Relaxed structures from a DFT study of an ordered monolayer of the phosphonic acid C10H6F17O3P (R-PO(OH)2 → RPO3H* + ½ H2, R = 1H,1H,2H,2H-perfluorodecyl) on bare Cu(111)

They can include metastable forms, forms that only their symmetry keeps from distorting, and reference structures, such as a clean host or a free molecule. Many lattices were held, and may come from another functional. Learned potentials proposed many of the starting structures, and made any amorphous part.

A slab (20 C, 40 Cu, 34 F, 10 H, 6 O and 2 P atoms), relaxed in rev-vdW-DF2 with the first 20 atoms held:
112
Lattice="10.07 4.3604 0 -2.5175 4.3604 0 0 0 42" pbc="T T F"
Cu 0 1.453 1
Cu 2.518 1.453 1
Cu -1.259 3.634 1
Cu 1.259 3.634 1
Cu 3.776 3.634 1
Cu 6.294 3.634 1
Cu 2.518 5.814 1
Cu 5.035 5.814 1
Cu 7.553 5.814 1
Cu 6.294 7.994 1
Cu 1.259 0.727 3.055
Cu 0 2.907 3.055
Cu 2.517 2.907 3.055
Cu 5.035 2.907 3.055
Cu 1.259 5.087 3.055
Cu 3.776 5.087 3.055
Cu 6.294 5.087 3.055
Cu 8.811 5.087 3.055
Cu 5.035 7.267 3.055
Cu 7.553 7.267 3.055
Cu -1.265 2.207 5.131
Cu 1.257 2.2 5.123
Cu 3.783 2.191 5.103
Cu -2.502 4.361 5.134
Cu 5.038 4.38 5.147
Cu 7.543 4.365 5.131
Cu 3.787 6.545 5.142
Cu 6.28 6.543 5.139
Cu 0.002 4.347 5.167
Cu 2.505 4.371 5.158
Cu -0.013 1.474 7.14
Cu 2.512 1.462 7.128
Cu 3.771 3.652 7.154
Cu 6.325 3.664 7.207
Cu 2.501 5.81 7.171
Cu 7.58 5.824 7.176
Cu 6.3 8.021 7.172
Cu 1.289 3.625 7.312
Cu -1.276 3.658 7.329
Cu 5.089 5.824 7.296
O 5.252 2.651 8.852
O 5.05 6.013 9.317
O 1.422 3.533 9.432
O -1.141 3.902 9.388
H 0.512 0.981 9.884
P 3.709 6.429 9.923
O -0.203 1.654 10.107
P 0.056 3.222 10.077
H 2.448 4.585 10.13
H 6.88 4.207 10.65
O 3.003 5.232 10.685
C 6.44 3.343 11.178
H 5.43 3.639 11.508
H 0.048 4.934 11.657
C 0.021 3.835 11.772
H 5.774 6.904 12.028
H 2.138 3.424 12.219
H -0.964 3.572 12.193
C 4.79 7.269 12.364
C 1.153 3.386 12.708
F 8.249 5.079 12.66
H 4.303 6.46 12.93
H 0.982 2.365 13.082
C 7.538 4.078 13.306
F 1.457 5.627 13.451
F 6.331 4.632 13.69
C 1.186 4.339 13.894
F 7.035 7.584 14.205
F 3.481 4.079 14.38
F -0.058 4.376 14.485
C 8.317 3.678 14.598
C 2.25 3.987 14.979
F 9.117 5.874 15.071
F 5.112 7.008 15.176
F 2.04 2.689 15.362
C 8.524 4.798 15.675
F 2.394 6.185 15.89
F 7.298 5.168 16.143
C 2.226 4.881 16.267
F -1.879 4.282 16.443
F 4.546 4.573 16.766
F 1.002 4.733 16.846
C 9.427 4.378 16.895
C 3.314 4.542 17.35
F 6.501 7.519 17.351
F -0.462 2.282 17.631
F 3.069 3.283 17.818
C 9.387 5.381 18.105
F 3.791 6.739 18.123
C 3.328 5.536 18.57
F 1.629 0.888 18.688
F 8.146 5.319 18.664
F 2.056 5.687 19.037
C 0.385 0.728 19.221
F 5.443 4.691 19.305
F 7.788 8.154 19.632
C 4.22 5.07 19.776
F 0.546 2.941 20.092
F 5.19 7.179 20.342
F 3.613 3.998 20.367
C 0.296 1.655 20.481
C 4.446 6.166 20.871
F 9.117 5.944 21.025
F 2.582 1.337 21.192
F 3.233 6.657 21.266
C 1.305 1.312 21.629
F 6.403 5.172 21.851
F -1.475 4.456 22.154
C 5.191 5.683 22.159
F 1.164 2.242 22.602
F 4.475 4.753 22.825
F 5.367 6.752 22.969

A slab (20 C, 40 Cu, 34 F, 10 H, 6 O and 2 P atoms), relaxed in rev-vdW-DF2 with the first 20 atoms held:
112
Lattice="10.07 4.3604 0 -2.5175 4.3604 0 0 0 42" pbc="T T F"
Cu 0 1.453 1
Cu 2.518 1.453 1
Cu -1.259 3.634 1
Cu 1.259 3.634 1
Cu 3.776 3.634 1
Cu 6.294 3.634 1
Cu 2.518 5.814 1
Cu 5.035 5.814 1
Cu 7.553 5.814 1
Cu 6.294 7.994 1
Cu 1.259 0.727 3.055
Cu 0 2.907 3.055
Cu 2.517 2.907 3.055
Cu 5.035 2.907 3.055
Cu 1.259 5.087 3.055
Cu 3.776 5.087 3.055
Cu 6.294 5.087 3.055
Cu 8.811 5.087 3.055
Cu 5.035 7.267 3.055
Cu 7.553 7.267 3.055
Cu -1.252 2.187 5.097
Cu 0 4.38 5.119
Cu 2.508 4.368 5.127
Cu 10.049 4.362 5.136
Cu 3.766 6.563 5.128
Cu 6.295 6.557 5.122
Cu 1.274 2.188 5.165
Cu 3.764 2.197 5.18
Cu 7.544 4.346 5.163
Cu 5.025 4.359 5.154
Cu -1.279 3.624 7.142
Cu 7.581 5.825 7.134
Cu 5.058 5.858 7.127
Cu -0.012 1.456 7.178
Cu 1.205 3.615 7.199
Cu 2.544 5.865 7.151
Cu 2.494 1.465 7.29
Cu 3.729 3.665 7.257
Cu 6.262 3.684 7.3
Cu 6.315 7.995 7.315
O 0.53 4.843 9.044
O 3.106 4.85 9.025
O 6.203 3.787 9.419
O 6.246 7.749 9.392
P 1.823 5.083 9.854
H 7.126 6.329 9.856
H 5.075 2.816 10.024
O 7.856 5.66 10.046
P 7.569 4.091 10.058
O 4.38 2.196 10.439
H 1.807 2.97 10.94
C 1.728 4.009 11.3
H 0.721 4.151 11.728
C 7.556 3.575 11.786
H 4.914 6.838 11.777
H 3.809 4.132 11.925
H 7.225 8.068 11.968
H 6.669 4.005 12.28
C 2.807 4.339 12.332
C 8.836 3.982 12.533
H 2.749 5.403 12.609
H 8.853 5.069 12.697
F 2.755 2.173 13.354
C 2.639 3.531 13.606
F 6.558 6.274 13.676
C 6.375 7.639 13.876
F 4.937 3.59 14.143
F 1.385 3.731 14.14
F -1.366 3.283 14.365
F 7.695 3.425 14.536
C 3.71 3.928 14.67
F 0.004 0.784 14.757
F 3.665 5.289 14.796
C 7.511 8.138 14.827
F 3.776 1.929 15.935
C 3.599 3.272 16.09
C 7.319 7.732 16.326
F 6.986 6.409 16.379
F 2.353 3.502 16.601
F 5.902 3.52 16.671
F 8.8 4.108 16.822
F -0.803 4.699 16.819
F -0.669 2.51 17.112
C 4.648 3.816 17.125
C -1.482 3.592 17.24
F 4.507 5.17 17.201
F 1.853 6.25 18.533
C 4.502 3.246 18.583
C -1.878 3.811 18.746
F 0.161 0.721 18.832
F 3.375 3.775 19.139
F 7.193 7.303 19.071
F 0.487 3.791 19.199
F 4.247 7.11 19.155
F 6.135 4.873 19.253
C 5.743 3.588 19.493
C -0.724 3.644 19.813
F -0.817 2.398 20.352
F 2.042 1.533 20.571
C 5.484 3.439 21.026
C -0.799 4.644 21.008
F 2.512 6.535 21.267
F 4.537 4.336 21.424
F 0.443 0.281 21.502
F 5.203 7.148 21.672
F 1.411 4.07 21.782
F 7.226 4.926 21.758
C 6.739 3.677 21.932
C 0.151 4.302 22.208
F -0.289 3.218 22.882
F 0.162 5.357 23.055
F 6.361 3.535 23.223

A slab (20 C, 40 Cu, 34 F, 10 H, 6 O and 2 P atoms), relaxed in rev-vdW-DF2 with the first 20 atoms held:
112
Lattice="10.07 4.3604 0 -2.5175 4.3604 0 0 0 42" pbc="T T F"
Cu 0 1.453 1
Cu 2.518 1.453 1
Cu -1.259 3.634 1
Cu 1.259 3.634 1
Cu 3.776 3.634 1
Cu 6.294 3.634 1
Cu 2.518 5.814 1
Cu 5.035 5.814 1
Cu 7.553 5.814 1
Cu 6.294 7.994 1
Cu 1.259 0.727 3.055
Cu 0 2.907 3.055
Cu 2.517 2.907 3.055
Cu 5.035 2.907 3.055
Cu 1.259 5.087 3.055
Cu 3.776 5.087 3.055
Cu 6.294 5.087 3.055
Cu 8.811 5.087 3.055
Cu 5.035 7.267 3.055
Cu 7.553 7.267 3.055
Cu -1.253 2.19 5.124
Cu 1.252 2.179 5.135
Cu 0.003 4.378 5.128
Cu 2.523 4.379 5.134
Cu 5.027 4.367 5.127
Cu 7.56 4.359 5.128
Cu 3.754 6.54 5.147
Cu 6.29 6.573 5.13
Cu 3.782 2.182 5.163
Cu 10.048 4.385 5.164
Cu -1.27 3.662 7.147
Cu 1.231 3.667 7.132
Cu 7.538 5.821 7.13
Cu 2.504 1.436 7.207
Cu 3.826 3.67 7.192
Cu 6.306 3.665 7.176
Cu 5.045 5.83 7.17
Cu -0.024 1.495 7.292
Cu 2.545 5.865 7.338
Cu 6.29 7.989 7.32
O 2.519 3.123 8.766
O -0.201 1.754 9.406
O 2.548 5.617 9.389
O 6.534 8.02 9.399
P 2.282 4.2 9.875
H 7.238 6.49 9.857
H 0.348 3.171 10.03
O 7.451 5.524 10.046
P 8.979 5.045 10.058
O 0.768 4.038 10.351
H 4.293 3.417 10.837
C 3.358 3.799 11.28
H 0.428 0.21 11.827
H 3.594 4.75 11.782
C 9.427 4.838 11.792
H 1.722 2.504 11.967
H 6.189 7.14 11.986
H -0.765 1.447 12.303
H 3.33 1.843 12.29
C 2.747 2.774 12.262
H 7.492 4.02 12.376
C 8.561 3.762 12.46
C 2.689 3.327 13.676
F 2.225 4.635 13.67
C 6.373 7.996 13.935
F 5.475 5.808 14
F 0.462 2.683 14.13
F 7.674 7.556 14.111
F 3.951 3.358 14.224
F 2.067 1.183 14.464
F 6.676 3.146 14.539
F 8.783 4.865 14.541
C 1.74 2.504 14.607
C 5.428 7.007 14.669
C 1.748 2.887 16.125
F 1.406 4.205 16.21
C 5.748 6.735 16.192
F 3.724 5.509 16.308
F 6.625 5.696 16.261
F 3.011 2.705 16.617
F -0.516 2.355 16.679
F 6.332 7.835 16.745
F 1.003 0.739 16.852
C 0.769 2.069 17.04
C 4.463 6.406 17.019
F 6.272 3.202 17.133
F 4.56 4.464 18.381
C 4.713 5.81 18.465
C 0.947 2.38 18.575
F 1.081 3.726 18.754
F 5.987 6.102 18.864
F 2.087 1.768 19.007
F 9.446 4.997 19.06
F 2.45 6.214 19.076
F -1.312 2.741 19.249
C -0.261 1.893 19.455
C 3.721 6.314 19.568
F 6.527 3.256 19.857
F 3.41 4.207 20.668
C 3.789 5.496 20.903
C 0.047 1.857 20.99
F 0.988 0.901 21.238
F 0.537 3.074 21.371
F 5.077 5.512 21.357
F 8.36 4.691 21.581
F 1.579 6.012 21.688
F 7.928 6.834 21.808
C 8.889 5.891 21.905
C 2.876 6.013 22.063
F 5.745 2.895 22.453
F 3.022 5.173 23.115
F -0.752 1.485 23.187

A slab (20 C, 40 Cu, 34 F, 10 H, 6 O and 2 P atoms), relaxed in rev-vdW-DF2 with the first 20 atoms held:
112
Lattice="10.07 4.3604 0 -2.5175 4.3604 0 0 0 42" pbc="T T F"
Cu 0 1.453 1
Cu 2.518 1.453 1
Cu -1.259 3.634 1
Cu 1.259 3.634 1
Cu 3.776 3.634 1
Cu 6.294 3.634 1
Cu 2.518 5.814 1
Cu 5.035 5.814 1
Cu 7.553 5.814 1
Cu 6.294 7.994 1
Cu 1.259 0.727 3.055
Cu 0 2.907 3.055
Cu 2.517 2.907 3.055
Cu 5.035 2.907 3.055
Cu 1.259 5.087 3.055
Cu 3.776 5.087 3.055
Cu 6.294 5.087 3.055
Cu 8.811 5.087 3.055
Cu 5.035 7.267 3.055
Cu 7.553 7.267 3.055
Cu 0.006 0.026 5.145
Cu 1.243 2.185 5.141
Cu 3.773 2.216 5.148
Cu 0.005 4.376 5.104
Cu 2.533 4.372 5.147
Cu 7.552 4.371 5.143
Cu 6.305 6.548 5.134
Cu 3.772 6.558 5.098
Cu -1.248 2.177 5.162
Cu 5.023 4.367 5.161
Cu 5.049 5.855 7.145
Cu 2.52 1.464 7.175
Cu -1.229 3.655 7.159
Cu 1.252 3.657 7.172
Cu 6.299 3.684 7.187
Cu 2.467 5.835 7.151
Cu 7.56 5.826 7.235
Cu 6.327 8.009 7.177
Cu 0.039 1.474 7.344
Cu 3.747 3.649 7.373
O 3.654 6.464 8.726
O 0.06 1.398 9.374
O 4.051 4.045 9.416
O 7.555 5.702 9.451
H 7.263 6.644 9.709
P 3.707 5.444 9.908
O 6.315 7.95 9.926
P 8.942 5.113 10.072
H 4.031 1.893 10.381
H 1.626 4.472 10.533
H 5.287 6.824 10.562
C 2.118 5.426 10.787
O 4.772 6.031 10.931
H -1.192 2.365 11.806
C 8.896 5.621 11.8
H 6.749 5.166 12.003
H -0.222 0.957 12.267
C 2.283 5.577 12.304
F 2.467 1.711 12.488
H 5.151 2.23 12.557
C 7.694 5.031 12.556
H 7.84 3.955 12.726
H 3.023 4.871 12.711
F 0.602 3.999 12.906
C 0.98 5.324 13.034
F 7.207 7.051 13.713
C 7.544 5.715 13.898
F 5.219 5.471 14.385
F 3.582 2.707 14.615
C 1.083 5.698 14.551
F 8.74 5.702 14.578
F 6.536 3.715 14.71
C 6.457 5.08 14.827
F 1.274 1.016 14.917
F 2.296 5.266 15.02
F 0.147 3.755 15.516
C -0.027 5.105 15.478
C 6.622 5.447 16.338
F 6.881 6.784 16.437
F 4.793 3.968 16.811
F 7.694 4.747 16.81
C 2.493 1.306 16.949
F 2.265 2.649 16.894
F 4.48 6.14 17.119
C 5.377 5.124 17.242
F 0.179 1.047 17.439
F 1.207 5.448 17.503
F -1.005 3.672 17.835
C 1.412 0.669 17.89
C 5.786 4.926 18.747
F 6.37 3.7 18.834
F 6.709 5.873 19.078
F 3.421 4.769 19.166
C 1.544 1.098 19.396
F 1.796 2.436 19.471
C 4.61 4.997 19.799
F 0.079 4.785 19.947
F 7.254 8.339 19.854
F -0.649 1.8 20.018
C 0.254 0.805 20.241
F 4.607 6.243 20.344
F 4.493 2.733 20.544
C 4.734 3.998 20.99
F 6 4.08 21.5
F 2.476 4.39 21.731
C 0.502 0.725 21.782
F -1.335 3.966 22.107
F 1.198 1.805 22.206
C 3.746 4.272 22.175
F 9.379 5.061 22.415
F 4.082 5.395 22.844
F 3.814 3.227 23.031

A slab (10 C, 24 Cu, 17 F, 5 H, 3 O and 1 P atoms), relaxed in rev-vdW-DF2 with the first 12 atoms held:
60
Lattice="5.035 4.3604 0 -2.5175 4.3604 0 0 0 42" pbc="T T F"
Cu 0 1.453 1
Cu -1.259 3.634 1
Cu 1.259 3.634 1
Cu 3.776 3.634 1
Cu 0 5.814 1
Cu 2.518 5.814 1
Cu 0 2.907 3.055
Cu 2.518 2.907 3.055
Cu -1.259 5.087 3.055
Cu 1.259 5.087 3.055
Cu 3.776 5.087 3.055
Cu 2.518 7.267 3.055
Cu 1.255 2.178 5.109
Cu -0.015 4.346 5.134
Cu -2.506 4.362 5.147
Cu 2.523 4.374 5.127
Cu 1.278 6.529 5.127
Cu 3.765 6.539 5.189
Cu 1.271 3.626 7.149
Cu 3.778 3.62 7.145
Cu 0.016 5.824 7.147
Cu 0.03 1.469 7.196
Cu -1.248 3.659 7.285
Cu 2.499 5.779 7.324
O -1.334 3.622 9.424
O 2.609 5.631 9.404
O 0.135 1.617 9.466
H 0.409 0.647 9.633
P 3.716 6.53 9.925
H 0.849 2.799 11.613
C 3.792 6.511 11.729
H 3.864 5.452 12.031
H 2.841 6.895 12.133
C -0.04 2.961 12.246
H -0.26 4.038 12.24
F 2.659 2.933 13.539
F 0.628 1.184 13.667
C 0.318 2.539 13.655
F 1.344 4.644 14.048
C 1.541 3.303 14.251
F -0.751 2.719 14.504
C 1.785 3.065 15.783
F 3.506 4.735 15.755
F 1.59 6.957 15.825
F 1.655 1.732 16.047
C 3.207 3.512 16.286
F 0.819 3.744 16.462
F -1.815 3.475 17.641
C 3.338 3.613 17.847
F -0.198 1.076 18.147
F 2.421 4.506 18.314
F 0.548 6.741 18.372
C 2.233 8.449 18.353
F -0.229 4.372 19.747
C 2.481 8.157 19.874
F 2.726 6.825 20.032
C -1.341 4.57 20.49
F 0.923 1.534 20.566
F 3.886 4.131 20.592
F -1.119 4.104 21.738

A slab (10 C, 24 Cu, 17 F, 5 H, 3 O and 1 P atoms), relaxed in rev-vdW-DF2 with the first 12 atoms held:
60
Lattice="5.035 4.3604 0 -2.5175 4.3604 0 0 0 42" pbc="T T F"
Cu 0 1.453 1
Cu -1.259 3.634 1
Cu 1.259 3.634 1
Cu 3.776 3.634 1
Cu 0 5.814 1
Cu 2.518 5.814 1
Cu 0 2.907 3.055
Cu 2.518 2.907 3.055
Cu -1.259 5.087 3.055
Cu 1.259 5.087 3.055
Cu 3.776 5.087 3.055
Cu 2.518 7.267 3.055
Cu 1.262 2.19 5.142
Cu 0.016 4.36 5.122
Cu 3.773 6.526 5.125
Cu 2.511 8.711 5.132
Cu 2.527 4.343 5.161
Cu 1.265 6.548 5.155
Cu 0.013 1.449 7.183
Cu -1.238 3.615 7.162
Cu -0.019 5.811 7.172
Cu 2.54 5.81 7.186
Cu 1.253 3.611 7.258
Cu 3.832 3.613 7.306
O 1.454 4.616 9.06
O 3.929 3.874 9.356
P 2.608 4.252 10.007
H 3.072 6.523 10.5
O 2.191 2.998 10.929
C 2.828 5.652 11.134
H 1.267 3.058 11.252
H 1.852 5.864 11.605
H -0.179 0.704 11.682
F -0.389 3.282 12.177
C 3.917 5.373 12.174
H 3.619 4.559 12.854
C -0.826 2.239 13.009
F 1.403 1.568 13.431
F 3.08 7.065 13.641
C 0.276 1.994 14.088
F 0.989 4.27 14.207
F -0.176 0.981 14.888
C 0.67 3.202 15.003
F 3.017 2.867 15.143
F -0.415 3.517 15.765
C 1.909 2.933 15.939
F 2.206 5.247 16.416
F 1.737 1.737 16.57
C 2.14 4.032 17.04
F 2.009 8.14 17.081
C 3.441 3.835 17.904
F 1.073 4.018 17.889
F 3.846 6.158 18.303
F 0.809 7.009 18.573
C 3.701 4.966 18.957
F -1.455 4.734 19.085
C -0.055 0.419 19.841
F 2.636 5.046 19.805
F 2.384 8.013 20.58
F 0.034 1.48 20.676

A slab (10 C, 24 Cu, 17 F, 5 H, 3 O and 1 P atoms), relaxed in rev-vdW-DF2 with the first 12 atoms held:
60
Lattice="5.035 4.3604 0 -2.5175 4.3604 0 0 0 42" pbc="T T F"
Cu 0 1.453 1
Cu -1.259 3.634 1
Cu 1.259 3.634 1
Cu 3.776 3.634 1
Cu 0 5.814 1
Cu 2.518 5.814 1
Cu 0 2.907 3.055
Cu 2.518 2.907 3.055
Cu -1.259 5.087 3.055
Cu 1.259 5.087 3.055
Cu 3.776 5.087 3.055
Cu 2.518 7.267 3.055
Cu -1.252 2.177 5.113
Cu 1.266 2.196 5.134
Cu 0.017 4.362 5.118
Cu 5.022 4.353 5.136
Cu 2.526 4.347 5.178
Cu 1.271 6.55 5.152
Cu -1.256 3.639 7.15
Cu 0.017 1.445 7.166
Cu 0.001 5.816 7.158
Cu 2.564 5.828 7.181
Cu 1.236 3.632 7.263
Cu 3.806 3.617 7.333
O 1.08 3.991 9.248
O 3.612 3.491 9.477
O 2.813 5.842 9.707
H 2.088 6.545 9.783
P 2.4 4.302 9.953
H 0.065 3.476 11.377
C 2.125 4.129 11.742
H 1.107 2.207 12.06
C 0.884 3.284 12.088
H 2.003 5.154 12.128
H 3.036 3.724 12.212
F 3.138 7.575 13.183
C 0.414 3.653 13.48
F 0.082 5.005 13.51
F -0.6 1.526 13.805
C -0.834 2.865 13.985
F 1.431 3.471 14.388
F 1.47 7.221 15.22
C -1.198 3.114 15.494
F -1.29 4.461 15.694
F 2.661 5.448 15.827
C 2.514 6.793 15.99
F -0.178 2.619 16.252
F 2.308 2.571 17.369
C 2.163 7.102 17.493
F 4.506 4.09 17.614
F 0.925 5.063 17.748
C 0.864 6.399 18.021
F 3.204 6.712 18.285
F 0.809 2.694 19.618
F -1.121 4.935 19.646
C 0.649 6.558 19.569
F 3.395 3.491 19.941
C 1.732 1.816 20.065
F 1.534 5.75 20.219
F 1.725 1.836 21.417

A slab (10 C, 28 Cu, 17 F, 5 H, 3 O and 1 P atoms), relaxed in rev-vdW-DF2 with the first 14 atoms held:
64
Lattice="5.035 4.3604 0 -6.2938 2.1802 0 0 0 42" pbc="T T F"
Cu -2.518 1.453 1
Cu 0 1.453 1
Cu -3.776 3.634 1
Cu -1.259 3.634 1
Cu 1.259 3.634 1
Cu 3.776 3.634 1
Cu 0 5.814 1
Cu -1.259 0.727 3.055
Cu -5.035 2.907 3.055
Cu -2.518 2.907 3.055
Cu 0 2.907 3.055
Cu 2.517 2.907 3.055
Cu -1.259 5.087 3.055
Cu 1.259 5.087 3.055
Cu 1.269 2.159 5.125
Cu -2.509 4.338 5.134
Cu 2.517 4.345 5.126
Cu -1.236 6.519 5.145
Cu -3.771 2.162 5.158
Cu -1.267 2.168 5.159
Cu -0.014 4.35 5.179
Cu -2.499 1.379 7.214
Cu 0.01 1.435 7.214
Cu 1.247 3.581 7.183
Cu 3.807 3.643 7.174
Cu -3.778 3.669 7.191
Cu -1.257 3.6 7.299
Cu 0.003 5.808 7.298
O -3.734 1.375 9.08
O -2.556 3.696 9.12
P -3.219 2.557 9.906
H 0.984 1.448 10.111
C -4.599 3.23 10.86
O -2.187 1.967 10.979
H -1.393 2.53 11.102
H 2.683 2.947 11.338
H -5.091 2.392 11.377
F 0.18 3.475 11.545
C 2.128 2.142 11.848
C 0.915 2.762 12.505
H -3.521 3.901 12.638
F 0.064 1.792 12.99
F 2.154 4.648 13.26
F -0.558 5.269 13.314
C 1.237 3.729 13.686
C 0.011 4.498 14.296
F 1.81 2.961 14.667
F -0.914 3.583 14.704
F -3.965 2.154 14.943
F 4.618 4.501 15.387
C 0.376 5.468 15.484
C -0.866 6.025 16.27
F 1.177 4.826 16.384
F -1.554 4.975 16.804
F -0.837 2.186 17.064
F -4.6 3.539 17.053
C -5.539 2.636 17.456
C -0.482 1.255 17.995
F 3.506 4.76 18.186
F -5.016 1.892 18.475
C -0.241 2.016 19.339
F 0.854 2.805 19.253
F -1.319 2.796 19.585
F -0.087 1.155 20.365

A slab (10 C, 28 Cu, 17 F, 5 H, 3 O and 1 P atoms), relaxed in rev-vdW-DF2 with the first 14 atoms held:
64
Lattice="5.035 4.3604 0 -6.2938 2.1802 0 0 0 42" pbc="T T F"
Cu -2.518 1.453 1
Cu 0 1.453 1
Cu -3.776 3.634 1
Cu -1.259 3.634 1
Cu 1.259 3.634 1
Cu 3.776 3.634 1
Cu 0 5.814 1
Cu -1.259 0.727 3.055
Cu -5.035 2.907 3.055
Cu -2.518 2.907 3.055
Cu 0 2.907 3.055
Cu 2.517 2.907 3.055
Cu -1.259 5.087 3.055
Cu 1.259 5.087 3.055
Cu -3.776 2.164 5.144
Cu -1.243 2.15 5.148
Cu -2.534 4.326 5.134
Cu 2.515 4.337 5.114
Cu 0.001 4.357 5.138
Cu 1.251 2.141 5.171
Cu -1.248 6.529 5.176
Cu -2.5 1.39 7.173
Cu -1.26 3.624 7.179
Cu 1.272 3.598 7.187
Cu 3.761 3.585 7.193
Cu 0.002 5.756 7.248
Cu -0.042 1.457 7.329
Cu -3.748 3.599 7.274
O -4.217 2.286 9.006
O 0.033 1.617 9.403
H -1.913 5.446 9.939
P -5.29 2.789 10
H -0.37 4.828 10.527
C -1.089 5.657 10.645
H 1.677 2.212 11.329
O -4.536 3.417 11.275
F 2.475 4.16 11.603
C -1.576 5.647 12.097
F -1.104 1.367 12.193
C 3.584 4.414 12.415
H -1.922 4.629 12.35
H -0.75 5.89 12.777
F -3.633 1.543 13.524
C 3.11 4.286 13.904
F 2.334 3.159 14.009
C -2.723 1.147 14.465
F -1.848 2.175 14.684
F 4.216 4.117 14.691
F 0.429 4.474 15.513
F -4.521 2.978 15.703
C 1.55 5.201 15.808
C -3.922 2.13 16.591
F 2.362 4.453 16.607
F -2.81 2.735 17.103
F -1.1 5.884 17.272
C -4.913 1.857 17.779
F 1.073 2.047 17.994
F 0.592 5.166 18.511
C -5.091 3.087 18.737
F -1.192 0.953 18.98
F -3.986 3.198 19.526
C -0.044 0.815 19.677
F -1.322 6.167 20.323
F 0.026 1.809 20.589

A slab (10 C, 28 Cu, 17 F, 5 H, 3 O and 1 P atoms), relaxed in rev-vdW-DF2 with the first 14 atoms held:
64
Lattice="5.035 4.3604 0 -6.2938 2.1802 0 0 0 42" pbc="T T F"
Cu -2.518 1.453 1
Cu 0 1.453 1
Cu -3.776 3.634 1
Cu -1.259 3.634 1
Cu 1.259 3.634 1
Cu 3.776 3.634 1
Cu 0 5.814 1
Cu -1.259 0.727 3.055
Cu -5.035 2.907 3.055
Cu -2.518 2.907 3.055
Cu 0 2.907 3.055
Cu 2.517 2.907 3.055
Cu -1.259 5.087 3.055
Cu 1.259 5.087 3.055
Cu 1.258 2.15 5.126
Cu -2.517 4.339 5.123
Cu 2.519 4.34 5.134
Cu -0.006 4.352 5.145
Cu -3.774 2.132 5.179
Cu -1.258 2.142 5.158
Cu -1.257 6.515 5.157
Cu 0.038 1.453 7.216
Cu -3.742 3.598 7.182
Cu -1.263 3.601 7.216
Cu 1.225 3.604 7.179
Cu 3.735 3.566 7.188
Cu -2.503 1.424 7.298
Cu -0.01 5.767 7.3
O -5.628 2.558 9.079
O 3.105 4.581 9.117
P -0.614 0.235 9.906
H -1.718 4.439 10.138
C -1.753 5.258 10.879
O -0.63 1.44 10.961
H -1.517 1.846 11.066
H 2.4 2.971 11.353
H -0.785 5.275 11.405
F -3.083 2.721 11.506
C -2.919 5.069 11.863
C -2.836 3.694 12.49
H 3.413 3.641 12.666
F -1.564 3.449 12.962
F 1.198 1.506 13.225
F 0.9 5.453 13.283
C -3.827 3.431 13.665
C -3.793 1.98 14.273
F -2.518 1.705 14.674
F -3.515 4.332 14.652
F -1.016 6.23 15.014
F 0.239 3.731 15.22
C -4.773 1.743 15.483
C 0.419 4.695 16.17
F -4.552 2.699 16.432
F 1.687 4.598 16.668
F -1.859 4.639 16.925
F -0.872 2.084 16.965
C -0.581 4.427 17.355
C -0.507 2.972 17.936
F 0.774 2.704 18.324
F -0.303 5.307 18.361
F -2.728 2.939 18.866
C -1.433 2.699 19.169
F -1.303 1.396 19.509
F -1.078 3.461 20.225
